Relaxed surfaces of Zr4AsTe5 (C2/m)

Miller indices refer to the conventional cell with roughly a = 20.5 Å, b = 3.9 Å, c = 6.8 Å, beta = 96.3°. A slab's termination, or an adsorbate's site, needn't be the most stable one. Unless it was free, the lattice is the bulk crystal's, which may come from another functional.

A (100) slab (2 As, 10 Te and 8 Zr atoms), relaxed in r2SCAN:
20
Lattice="3.9628 0 0 0 7.0542 0 0 0 32.1928" pbc="T T F"
Te 0 0.128 7.496
Te 1.981 3.65 7.738
Zr 1.981 1.112 9.326
Zr 0 5.026 9.43
Te 0 2.528 10.988
As 1.981 6.06 10.981
Zr 0 0.03 12.542
Zr 1.981 3.956 12.641
Te 1.981 1.414 14.232
Te 0 4.927 14.474
Te 1.981 6.205 17.719
Te 0 2.664 17.961
Zr 0 0.121 19.551
Zr 1.981 4.048 19.65
Te 1.981 1.549 21.205
As 0 5.072 21.212
Zr 1.981 6.106 22.763
Zr 0 2.965 22.866
Te 0 0.427 24.455
Te 1.981 3.949 24.697
